Relaxed point defects in ZnMgO2 (P4/mmm)

Each is one defect in a periodic cell, named by the atoms that it adds and removes. Nearby atoms may have rearranged, and its site needn't be the most stable one. Unless it was free, the lattice is the bulk crystal's, which may come from another functional.

One O vacancy (Mg36O71Zn36, charge +2), relaxed in r2SCAN:
143
Lattice="0 8.9977 -8.4692 8.9977 0 -8.4692 -8.9977 0 -8.4692" pbc="T T T"
Zn 0.005 5.999 -21.173
O -1.49 7.507 -21.175
O 1.5 7.513 -21.174
Zn -0.012 8.985 -21.134
Zn 3.012 8.985 -21.135
Mg -1.509 4.508 -19.069
Mg 1.499 4.49 -19.057
O -2.999 5.997 -19.072
Mg -4.488 7.488 -19.069
Mg -1.504 7.495 -19.051
Mg 4.503 7.495 -19.051
O 0.037 2.962 -19.013
O 0.002 5.981 -19.048
O 2.998 5.981 -19.049
Mg 1.5 7.489 -19.048
O -0.007 8.99 -19.036
O 3.006 8.991 -19.037
O -1.402 1.501 -16.938
Zn -0.091 3.089 -16.938
O 1.499 4.401 -16.939
O -4.492 4.506 -16.939
O -1.516 4.515 -16.938
Zn -2.999 5.999 -16.939
Zn -0.004 6.019 -16.938
Zn 3.004 6.018 -16.938
O -4.483 7.482 -16.939
O -1.506 7.491 -16.938
O 1.5 7.466 -16.938
O 4.506 7.491 -16.938
O -7.497 7.596 -16.939
Zn -5.908 8.907 -16.939
Zn -2.978 8.993 -16.939
Zn -0.003 8.995 -16.939
Zn 3.001 8.995 -16.939
Zn 5.978 8.993 -16.939
O 0.038 0.038 -14.864
O 0.035 2.962 -14.864
O 2.963 2.962 -14.865
Mg -1.49 1.498 -14.82
O -2.981 2.997 -14.829
Mg -4.495 4.502 -14.827
Mg -1.51 4.509 -14.808
Mg 1.499 4.487 -14.82
Mg 4.51 4.509 -14.808
O -6 6.016 -14.829
O -2.999 5.999 -14.806
O 0.002 5.98 -14.828
O 2.997 5.979 -14.828
O 5.999 6 -14.807
Mg -7.498 7.507 -14.82
Mg -4.489 7.489 -14.808
Mg -1.502 7.495 -14.826
Mg 1.5 7.489 -14.828
Mg 4.501 7.495 -14.826
Mg 7.49 7.491 -14.808
O -0.006 8.991 -14.841
O 3.005 8.992 -14.841
Mg 1.5 1.501 -14.623
Zn -2.999 0.004 -12.704
O -4.513 1.499 -12.703
O -1.485 1.5 -12.705
O 4.485 1.5 -12.706
Zn -5.986 3.011 -12.743
Zn -3 2.995 -12.704
Zn -0.012 3.011 -12.665
Zn 3.011 3.011 -12.665
Zn 5.998 2.995 -12.704
O -7.498 4.484 -12.703
O -4.508 4.49 -12.703
O -1.49 4.49 -12.705
O 1.5 4.484 -12.705
O 4.489 4.489 -12.706
O 7.507 4.49 -12.703
Zn -6.003 5.998 -12.704
Zn -2.999 5.998 -12.704
Zn 0.005 5.998 -12.704
Zn 2.995 5.998 -12.704
Zn 5.998 5.998 -12.704
O -4.508 7.507 -12.705
O -1.49 7.507 -12.702
O 1.499 7.512 -12.703
O 4.49 7.507 -12.703
Zn -0.012 8.986 -12.744
Zn 3.011 8.985 -12.743
O 1.5 1.5 -12.644
Mg -7.498 1.498 -10.785
O -3.017 0.003 -10.58
O 6.017 0.003 -10.58
Mg -4.509 1.5 -10.588
Mg -1.508 1.5 -10.579
Mg 1.5 1.499 -10.561
Mg 4.507 1.5 -10.58
Mg 7.508 1.501 -10.588
O -3.016 2.997 -10.579
O -0.006 3.006 -10.567
O 3.005 3.006 -10.567
O 6.015 2.998 -10.579
Mg -4.49 4.507 -10.6
Mg -1.502 4.502 -10.582
Mg 1.499 4.508 -10.58
Mg 4.501 4.502 -10.582
O -2.999 5.998 -10.601
O 0.003 6.018 -10.579
O 2.997 6.017 -10.579
Mg -1.51 7.489 -10.6
Mg 1.5 7.509 -10.588
O -6.034 0.037 -10.544
O -6.037 2.962 -10.544
O -4.596 1.498 -8.47
O -1.532 1.5 -8.469
O 1.5 1.5 -8.469
O 4.531 1.5 -8.47
Zn -2.979 3.005 -8.469
Zn -0.002 3.001 -8.469
Zn 3.002 3.002 -8.469
Zn 5.977 3.004 -8.469
Zn -5.909 3.088 -8.47
O -4.484 4.514 -8.469
O -1.506 4.506 -8.469
O 1.5 4.531 -8.469
Zn -2.999 5.999 -8.469
Zn -0.005 5.979 -8.47
Zn 3.004 5.978 -8.47
O -1.514 7.484 -8.469
Zn -0.089 8.91 -8.469
O -6.036 0.036 -6.395
O -3.016 0.002 -6.36
O 6.016 0.002 -6.36
Mg -4.51 1.498 -6.351
Mg -1.508 1.5 -6.359
Mg 1.5 1.501 -6.378
Mg 4.507 1.5 -6.359
O -3.018 2.996 -6.359
O -0.007 3.007 -6.371
O 3.006 3.007 -6.372
Mg -1.504 4.502 -6.357
Mg 1.499 4.508 -6.359
O 0.002 6.017 -6.359
O 1.5 1.5 -4.295
Zn -0.013 3.011 -4.273
Zn -2.999 0.004 -4.235
O -1.486 1.499 -4.233
O 0.036 0.037 -2.075

One Mg vacancy (Mg35O72Zn36, charge -2), relaxed in r2SCAN:
143
Lattice="0 8.9977 -8.4692 8.9977 0 -8.4692 -8.9977 0 -8.4692" pbc="T T T"
O -0.112 8.886 -23.29
Zn -0.001 6.015 -21.18
O -1.511 7.487 -21.158
O 1.499 7.497 -21.173
O -0.009 3.007 -19.071
O -3 5.998 -19.055
O 0.004 5.999 -19.055
O 2.994 5.998 -19.056
Mg -1.492 7.506 -19.062
Mg 1.499 7.509 -19.062
Mg 4.491 7.506 -19.062
O -5.991 8.989 -19.072
Mg -1.492 4.491 -19.049
Mg 1.499 4.487 -19.048
Mg -4.507 7.506 -19.049
O -0.009 8.989 -19.039
O 3.007 8.989 -19.039
O -1.512 4.511 -16.953
Zn -3 5.998 -16.951
O -4.487 7.486 -16.953
Zn 0.057 0.058 -16.853
Zn 0.057 2.942 -16.853
Zn 2.941 2.942 -16.853
Zn -2.983 3 -16.931
O 1.499 4.5 -16.938
Zn -5.998 6.015 -16.931
Zn -0.001 5.982 -16.931
Zn 3 5.981 -16.931
O -1.5 7.499 -16.937
O 1.499 7.494 -16.937
O 4.498 7.498 -16.937
Zn -3.016 8.997 -16.931
Zn -0.006 8.991 -16.941
Zn 3.005 8.991 -16.941
Zn 6.015 8.997 -16.931
Mg -1.418 1.5 -14.821
O -3.024 3.002 -14.821
O -0.112 3.111 -14.821
O 3.112 3.111 -14.821
Mg 1.5 4.416 -14.821
Mg -4.506 4.493 -14.821
Mg -1.521 4.521 -14.821
Mg 4.52 4.521 -14.821
O -5.997 5.975 -14.821
O -3 5.998 -14.821
O -0.002 6.023 -14.821
O 3.001 6.023 -14.821
O 5.998 5.999 -14.821
Mg -4.478 7.477 -14.821
Mg -1.493 7.504 -14.821
Mg 1.499 7.488 -14.821
Mg 4.492 7.505 -14.821
Mg 7.477 7.477 -14.821
Mg -7.499 7.581 -14.821
O -5.887 8.886 -14.821
O -2.975 8.995 -14.821
O 5.974 8.995 -14.821
Zn 0.057 0.058 -12.788
Zn 2.941 0.058 -12.789
Zn 0.057 2.942 -12.789
Zn 2.942 2.942 -12.789
Zn -2.983 -0.001 -12.711
O -4.495 1.5 -12.705
O -1.501 1.5 -12.704
O 4.499 1.5 -12.704
Zn -5.993 3.006 -12.701
Zn -2.983 3 -12.711
Zn 5.981 3.001 -12.711
O -7.498 4.503 -12.705
O -4.5 4.498 -12.704
O -1.512 4.511 -12.689
O 1.5 4.5 -12.704
O 4.51 4.511 -12.689
O 7.498 4.498 -12.705
Zn -5.998 6.015 -12.711
Zn -3 5.998 -12.69
Zn -0.001 5.982 -12.711
Zn 3 5.982 -12.711
Zn 5.998 5.999 -12.69
O -4.487 7.486 -12.689
O -1.5 7.498 -12.705
O 1.499 7.494 -12.705
O 4.498 7.499 -12.704
Zn -3.016 8.997 -12.711
Zn -0.006 8.991 -12.701
Zn 3.005 8.991 -12.701
O 1.5 1.5 -12.538
O -3 0.005 -10.586
O 5.998 0.005 -10.586
Mg -7.499 1.499 -10.626
Mg -4.511 1.5 -10.579
Mg -1.489 1.5 -10.593
Mg 4.487 1.5 -10.593
Mg 7.509 1.5 -10.579
O -5.991 3.008 -10.602
O -3 2.994 -10.586
O -0.009 3.008 -10.57
O 3.007 3.008 -10.57
O 5.998 2.995 -10.586
Mg -4.507 4.491 -10.579
Mg -1.492 4.491 -10.593
Mg 1.499 4.487 -10.593
Mg 4.491 4.491 -10.593
O -3 5.998 -10.586
O 0.004 5.998 -10.586
O 2.994 5.998 -10.586
Mg -1.492 7.506 -10.58
Mg 1.499 7.509 -10.579
O -0.009 8.989 -10.603
Mg 1.499 1.5 -10.546
O -7.498 1.5 -8.635
O -4.498 1.5 -8.468
O -1.504 1.5 -8.468
O 1.499 1.5 -8.455
O 4.502 1.5 -8.468
O 7.497 1.5 -8.469
Zn -3.016 3 -8.462
Zn -0.007 3.005 -8.472
Zn 3.005 3.006 -8.472
O -4.487 4.511 -8.484
O -1.499 4.498 -8.468
O 1.499 4.503 -8.468
O 4.498 4.498 -8.468
Zn -3 5.998 -8.482
Zn -0.001 6.015 -8.462
O -1.511 7.487 -8.484
O 1.499 7.497 -8.468
Zn -6.056 0.057 -8.384
O 0.004 0.005 -6.352
O 2.994 0.005 -6.352
Mg -4.581 1.5 -6.352
Mg -1.511 1.5 -6.352
Mg 1.499 1.5 -6.352
Mg 4.51 1.5 -6.352
O -2.975 3.003 -6.352
O 0.004 2.995 -6.352
O 2.995 2.995 -6.352
Mg -1.493 4.493 -6.352
Mg 1.5 4.51 -6.352
O -0.002 5.974 -6.352
O -1.504 1.5 -4.235
O 1.499 1.5 -4.248
Zn -0.007 3.005 -4.232
